Relaxed structures: Pm-3n Nb3Te(100) on Fd-3m Ca2Ta2O7(100)

2 cells of Nb3Te(100) on 1 of Ca2Ta2O7(100), with [01-1] along [011]; the film is strained by −0.9% and −0.9% in the plane and +0.7% along its normal. The learned potential PET-MAD placed the film on the substrate, for up to three pairs of terminations. DFT then relaxed up to 6 Å on each side of the interface, with the rest of the substrate held and the rest of the film rigid, and the same atoms of each slab alone.

The interface (14 Ca, 30 Nb, 49 O, 14 Ta and 10 Te atoms), relaxed in r2SCAN+rVV10:
117
Lattice="7.3624 0 0 0 7.3624 0 0 0 46.08" pbc="T T F"
O 6.198 1.762 6.88
Ca 4.042 1.666 8.201
Ta 7.317 1.799 8.292
O 1.456 0.627 8.827
O 0.443 3.461 8.766
O 3.702 3.273 9.434
O 6.111 5.891 9.38
O 5.98 1.492 9.551
O 3.764 0.005 9.924
Ca 5.628 3.789 10.466
Ca 1.924 3.752 10.621
Ta 5.646 7.126 10.565
Ta 1.981 0.118 10.654
O 0.133 7.338 11.302
O 2.337 5.907 11.71
O 2.256 1.55 11.78
O 0.037 3.694 11.906
O 5.15 1.343 12.005
O 5.164 5.869 11.952
O 3.668 3.697 12.523
Ca 7.352 1.842 13.165
Ta 3.79 1.857 13.165
Ta 3.693 5.524 13.217
Ca 7.355 5.497 13.216
O 3.681 0 13.896
O 0 0 14.491
O 2.261 2.261 14.491
O 5.101 2.261 14.491
O 2.261 5.101 14.491
O 5.101 5.101 14.491
O 0 3.681 15.086
Ca 1.841 0 15.792
Ca 5.522 0 15.792
Ta 1.841 3.681 15.792
Ta 5.522 3.681 15.792
O 3.681 3.681 16.499
O 3.681 0 17.094
O 1.42 2.261 17.094
O 5.943 2.261 17.094
O 1.42 5.101 17.094
O 5.943 5.101 17.094
O 0 0 17.689
Ta 0 1.841 18.395
Ca 3.681 1.841 18.395
Ta 0 5.522 18.395
Ca 3.681 5.522 18.395
O 0 3.681 19.102
O 1.42 1.42 19.697
O 5.943 1.42 19.697
O 3.681 3.681 19.697
O 1.42 5.943 19.697
O 5.943 5.943 19.697
O 3.681 0 20.292
Ca 5.486 3.702 20.922
Ca 1.856 3.79 20.913
Ta 5.484 7.338 21.037
Ta 1.869 7.36 21.018
O 7.354 7.326 21.715
O 7.345 3.755 22.149
O 2.351 5.903 22.193
O 2.317 1.399 22.293
O 5.02 5.918 22.332
O 5.125 1.37 22.434
O 3.688 3.603 22.844
Ca 0.169 1.851 23.102
Ca 7.002 5.385 23.596
Ta 3.567 5.395 23.667
Ta 3.724 1.86 23.779
O 3.603 7.312 24.292
O 1.724 5.2 24.582
O 2.009 1.951 24.792
O 7.129 0.181 24.93
O 5.054 5.1 24.947
O 7.14 3.312 25.074
Nb 6.392 1.647 25.798
Ta 1.77 3.615 25.8
Ca 1.844 7.208 25.849
Nb 4.557 3.918 26.409
O 2.959 5.212 26.74
Te 2.951 1.858 28.203
Te 6.635 5.601 28.21
Nb 0.205 2.724 28.342
Nb 5.627 1.049 28.408
Nb 3.865 6.38 28.41
Nb 1.984 4.612 28.535
Nb 1.102 0.05 29.526
Nb 4.789 3.727 29.541
Nb 2.033 2.788 30.905
Nb 0.163 4.655 30.944
Nb 5.703 6.47 30.9
Nb 3.854 0.969 30.95
Te 6.633 1.883 30.957
Te 2.947 5.576 30.999
Nb 1.102 0.052 32.216
Nb 4.776 3.71 32.231
Nb 5.707 0.966 33.562
Te 2.944 1.884 33.561
Nb 0.18 2.802 33.564
Nb 2.026 4.647 33.562
Te 6.625 5.565 33.561
Nb 3.861 6.483 33.564
Nb 1.103 0.043 34.912
Nb 4.785 3.724 34.912
Te 6.624 1.883 36.106
Te 2.942 5.564 36.106
Nb 3.859 0.967 36.231
Nb 2.027 2.798 36.232
Nb 0.178 4.648 36.231
Nb 5.708 6.48 36.232
Nb 1.101 0.042 37.62
Nb 4.783 3.723 37.62
Nb 5.752 1.008 38.633
Nb 0.138 2.764 38.632
Nb 2.071 4.689 38.633
Nb 3.819 6.445 38.632
Te 2.939 1.881 39.013
Te 6.62 5.563 39.013

The slab of Fd-3m Ca2Ta2O7(100) alone (14 Ca, 49 O and 14 Ta atoms), relaxed in r2SCAN+rVV10:
77
Lattice="7.3624 0 0 0 7.3624 0 0 0 33.6" pbc="T T F"
O 6.198 1.762 6.587
Ca 4.042 1.666 7.907
Ta 7.317 1.799 7.998
O 1.456 0.627 8.533
O 0.443 3.461 8.472
O 3.702 3.273 9.14
O 6.111 5.891 9.086
O 5.98 1.492 9.257
O 3.764 0.005 9.63
Ca 5.628 3.789 10.172
Ca 1.924 3.752 10.327
Ta 5.646 7.126 10.271
Ta 1.981 0.118 10.36
O 0.133 7.338 11.008
O 2.337 5.907 11.416
O 2.256 1.55 11.487
O 0.037 3.694 11.613
O 5.15 1.343 11.711
O 5.164 5.869 11.659
O 3.668 3.697 12.229
Ca 7.352 1.842 12.871
Ta 3.79 1.857 12.871
Ta 3.693 5.524 12.923
Ca 7.355 5.497 12.922
O 3.681 0 13.602
O 0 0 14.197
O 2.261 2.261 14.197
O 5.101 2.261 14.197
O 2.261 5.101 14.197
O 5.101 5.101 14.197
O 0 3.681 14.792
Ca 1.841 0 15.498
Ca 5.522 0 15.498
Ta 1.841 3.681 15.498
Ta 5.522 3.681 15.498
O 3.681 3.681 16.205
O 3.681 0 16.8
O 1.42 2.261 16.8
O 5.943 2.261 16.8
O 1.42 5.101 16.8
O 5.943 5.101 16.8
O 0 0 17.395
Ta 0 1.841 18.101
Ca 3.681 1.841 18.101
Ta 0 5.522 18.101
Ca 3.681 5.522 18.101
O 0 3.681 18.808
O 1.42 1.42 19.403
O 5.943 1.42 19.403
O 3.681 3.681 19.403
O 1.42 5.943 19.403
O 5.943 5.943 19.403
O 3.681 0 19.998
Ca 1.841 3.696 20.722
Ca 5.547 3.691 20.674
Ta 1.826 7.258 20.727
Ta 5.519 7.351 20.679
O 7.347 0.006 21.371
O 2.341 5.899 21.891
O 5.165 5.875 21.939
O 7.353 3.638 21.987
O 2.143 1.419 22.119
O 5.132 1.333 22.179
O 3.711 3.548 22.59
Ta 3.569 1.706 23.25
Ca 7.292 1.746 23.264
Ta 3.912 5.398 23.332
Ca 7.247 5.415 23.427
O 3.667 7.281 23.97
O 2.187 5.057 24.35
O 5.149 4.957 24.529
O 0.42 7.339 24.455
O 3.034 2.239 25.065
O 0.2 3.26 25.091
Ta 1.855 3.726 25.611
Ca 2.01 6.985 25.701
O 1.894 4.844 27.023

The strained slab of Pm-3n Nb3Te(100) alone (30 Nb and 10 Te atoms), relaxed in r2SCAN+rVV10:
40
Lattice="7.3624 0 0 0 7.3624 0 0 0 25.6" pbc="T T F"
Nb 0.956 0.25 6.883
Nb 4.735 3.833 6.883
Te 2.845 2.042 7.837
Te 6.526 5.723 7.838
Nb 5.629 1.143 8.11
Nb 0.058 2.934 8.103
Nb 1.95 4.826 8.096
Nb 3.737 6.614 8.089
Nb 1.003 0.201 9.338
Nb 4.687 3.879 9.338
Nb 3.757 1.128 10.633
Nb 1.933 2.952 10.633
Nb 0.075 4.809 10.633
Nb 5.614 6.633 10.633
Te 6.527 2.04 10.695
Te 2.846 5.721 10.688
Nb 1.005 0.198 11.972
Nb 4.685 3.88 11.972
Nb 5.609 1.121 13.291
Te 2.845 2.039 13.29
Nb 0.082 2.957 13.293
Nb 1.927 4.802 13.291
Te 6.527 5.72 13.29
Nb 3.763 6.638 13.293
Nb 1.005 0.198 14.641
Nb 4.686 3.88 14.641
Te 6.525 2.038 15.835
Te 2.844 5.719 15.835
Nb 3.76 1.122 15.96
Nb 1.929 2.954 15.961
Nb 0.079 4.803 15.96
Nb 5.61 6.635 15.961
Nb 1.003 0.197 17.349
Nb 4.684 3.878 17.349
Nb 5.653 1.163 18.362
Nb 0.039 2.919 18.361
Nb 1.972 4.844 18.362
Nb 3.72 6.6 18.361
Te 2.841 2.037 18.742
Te 6.522 5.718 18.742

The interface (14 Ca, 30 Nb, 49 O, 14 Ta and 10 Te atoms), relaxed in r2SCAN+rVV10:
117
Lattice="7.3624 0 0 0 7.3624 0 0 0 48" pbc="T T F"
O 6.198 1.762 7.316
Ca 4.042 1.666 8.636
Ta 7.317 1.799 8.727
O 0.443 3.461 9.201
O 1.456 0.627 9.262
O 6.111 5.891 9.815
O 3.702 3.273 9.869
O 5.98 1.492 9.986
O 3.764 0.005 10.359
Ca 5.628 3.789 10.901
Ta 5.646 7.126 11.001
Ta 1.981 0.118 11.089
Ca 1.924 3.752 11.056
O 0.133 7.338 11.737
O 2.337 5.907 12.145
O 2.256 1.55 12.216
O 0.037 3.694 12.341
O 5.15 1.343 12.44
O 5.164 5.869 12.387
O 3.668 3.697 12.958
Ca 7.352 1.842 13.6
Ta 3.79 1.857 13.6
Ta 3.693 5.524 13.652
Ca 7.355 5.497 13.651
O 3.681 0 14.331
O 0 0 14.926
O 2.261 2.261 14.926
O 5.101 2.261 14.926
O 2.261 5.101 14.926
O 5.101 5.101 14.926
O 0 3.681 15.521
Ca 1.841 0 16.227
Ca 5.522 0 16.227
Ta 1.841 3.681 16.227
Ta 5.522 3.681 16.227
O 3.681 3.681 16.934
O 3.681 0 17.529
O 1.42 2.261 17.529
O 5.943 2.261 17.529
O 1.42 5.101 17.529
O 5.943 5.101 17.529
O 0 0 18.124
Ta 0 1.841 18.83
Ca 3.681 1.841 18.83
Ta 0 5.522 18.83
Ca 3.681 5.522 18.83
O 0 3.681 19.537
O 1.42 1.42 20.132
O 5.943 1.42 20.132
O 3.681 3.681 20.132
O 1.42 5.943 20.132
O 5.943 5.943 20.132
O 3.681 0 20.727
Ca 1.834 3.712 21.42
Ca 5.53 3.725 21.413
Ta 5.515 7.358 21.412
Ta 1.839 7.254 21.46
O 7.35 0.014 22.088
O 0.001 3.699 22.67
O 2.319 5.946 22.701
O 5.148 5.921 22.692
O 2.158 1.482 22.782
O 5.113 1.395 22.853
O 3.746 3.63 23.39
Ta 3.551 1.778 23.946
Ca 7.285 1.773 23.873
Ca 7.302 5.494 24.079
Ta 3.952 5.469 24.17
O 3.708 0.015 24.722
O 0.421 0.045 25.077
O 2.342 5.107 25.33
O 5.275 5.082 25.283
O 2.853 2.319 25.704
O 0.125 3.192 25.69
Ta 1.662 3.713 26.405
Ca 1.967 7.193 26.398
O 0.901 5.207 27.537
Te 4.373 5.219 28.918
Te 0.545 1.454 29.009
Nb 7.156 6.008 29.133
Nb 3.397 2.401 29.177
Nb 5.19 0.584 29.306
Nb 1.645 4.168 29.287
Nb 6.113 3.322 30.251
Nb 2.481 7.029 30.269
Nb 7.073 0.558 31.685
Nb 1.532 2.382 31.708
Nb 3.391 4.252 31.684
Te 0.601 5.171 31.714
Nb 5.204 6.071 31.67
Te 4.296 1.493 31.754
Nb 6.153 3.326 32.956
Nb 2.452 6.988 32.956
Nb 5.222 0.559 34.313
Te 0.622 1.477 34.314
Nb 3.385 2.396 34.314
Nb 1.541 4.24 34.313
Te 4.303 5.158 34.314
Nb 7.066 6.077 34.314
Nb 6.144 3.319 35.637
Nb 2.463 7 35.637
Te 4.303 1.48 36.905
Te 0.622 5.161 36.905
Nb 7.072 0.567 36.99
Nb 1.534 2.392 36.989
Nb 3.39 4.248 36.99
Nb 5.215 6.073 36.989
Nb 6.145 3.321 38.287
Nb 2.464 7.002 38.287
Nb 5.191 0.593 39.503
Nb 3.416 2.371 39.505
Nb 1.51 4.274 39.503
Nb 7.097 6.053 39.505
Te 0.622 1.481 39.775
Te 4.303 5.162 39.775
Nb 6.138 3.318 40.759
Nb 2.457 6.999 40.759

The strained slab of Pm-3n Nb3Te(100) alone (30 Nb and 10 Te atoms), relaxed in r2SCAN+rVV10:
40
Lattice="7.3624 0 0 0 7.3624 0 0 0 25.6" pbc="T T F"
Te 0.573 1.494 6.873
Te 4.255 5.175 6.873
Nb 5.157 0.59 7.264
Nb 3.348 2.401 7.271
Nb 1.476 4.272 7.264
Nb 7.029 6.082 7.271
Nb 6.095 3.335 8.229
Nb 2.414 7.016 8.229
Nb 7.027 0.586 9.672
Te 4.255 1.494 9.735
Nb 1.481 2.403 9.672
Nb 3.346 4.268 9.672
Te 0.574 5.175 9.735
Nb 5.163 6.084 9.672
Nb 6.095 3.335 10.94
Nb 2.414 7.016 10.94
Nb 5.173 0.576 12.302
Te 0.573 1.494 12.303
Nb 3.336 2.413 12.302
Nb 1.492 4.258 12.302
Te 4.254 5.176 12.303
Nb 7.018 6.094 12.302
Nb 6.095 3.337 13.625
Nb 2.414 7.018 13.625
Te 4.254 1.498 14.893
Te 0.573 5.179 14.893
Nb 7.023 0.584 14.978
Nb 1.485 2.41 14.978
Nb 3.341 4.265 14.978
Nb 5.166 6.091 14.978
Nb 6.096 3.338 16.276
Nb 2.415 7.02 16.276
Nb 5.142 0.611 17.491
Nb 3.367 2.389 17.493
Nb 1.461 4.292 17.491
Nb 7.048 6.07 17.493
Te 0.573 1.499 17.764
Te 4.254 5.18 17.764
Nb 6.089 3.336 18.747
Nb 2.408 7.017 18.747
